Relaxed point defects in Ag2ZnSnS4 (I-42m)

Each is one defect in a periodic cell, named by the atoms that it adds and removes. Nearby atoms may have rearranged, and its site needn't be the most stable one. Unless it was free, the lattice is the bulk crystal's, which may come from another functional.

One Zn vacancy (Ag16S32Sn8Zn7), relaxed in r2SCAN:
63
Lattice="-10.9608 0 0 0 -10.9608 0 16.4412 16.4412 12.2042" pbc="T T T"
Sn -8.255 -8.255 0.041
Zn -5.48 -5.48 0
Zn 0 -5.48 0
Sn -2.706 -2.706 0.041
Zn -5.48 0 0
S -1.295 -1.295 1.32
S 1.295 1.295 1.32
S -6.811 -6.811 1.395
S -1.337 -6.828 1.408
S -4.15 -4.15 1.395
S 1.337 -4.133 1.408
S -6.828 -1.337 1.408
S -4.133 1.337 1.408
Ag -2.742 -5.484 3.034
Ag 2.742 -5.477 3.034
Ag -5.484 -2.742 3.034
Ag -0.118 -2.691 2.983
Ag -2.691 -0.118 2.983
Ag 2.691 0.118 2.983
Ag -5.477 2.742 3.034
Ag 0.118 2.691 2.983
S -1.404 -4.076 4.702
S 4.086 -4.086 4.71
S -4.076 -1.404 4.702
S 1.402 -1.402 4.659
S -1.402 1.402 4.659
S 4.076 1.404 4.702
S -4.086 4.086 4.71
S 1.404 4.076 4.702
Zn 2.73 -2.73 6.086
Sn 0 0 6.066
Sn 5.48 0 6.102
Zn -2.73 2.73 6.086
Zn 2.751 2.751 6.118
Sn 0 5.48 6.102
Sn 5.48 5.48 6.138
Zn 8.21 8.21 6.118
S 1.395 1.395 7.494
S 6.884 1.405 7.502
S 4.078 4.078 7.545
S 9.556 4.076 7.502
S 1.405 6.884 7.502
S 6.882 6.882 7.545
S 4.076 9.556 7.502
S 9.566 9.566 7.494
Ag 10.964 2.738 9.171
Ag 5.598 2.789 9.222
Ag 8.172 5.363 9.222
Ag 2.789 5.598 9.222
Ag 5.363 8.172 9.222
Ag 10.957 8.222 9.171
Ag 2.738 10.964 9.171
Ag 8.222 10.957 9.171
S 12.308 4.144 10.796
S 9.613 6.817 10.796
S 6.817 9.613 10.796
S 12.292 9.63 10.809
S 4.144 12.308 10.796
S 9.63 12.292 10.809
S 6.776 4.185 10.884
S 4.185 6.776 10.884
Sn 13.735 8.186 12.163
Sn 8.186 13.735 12.163
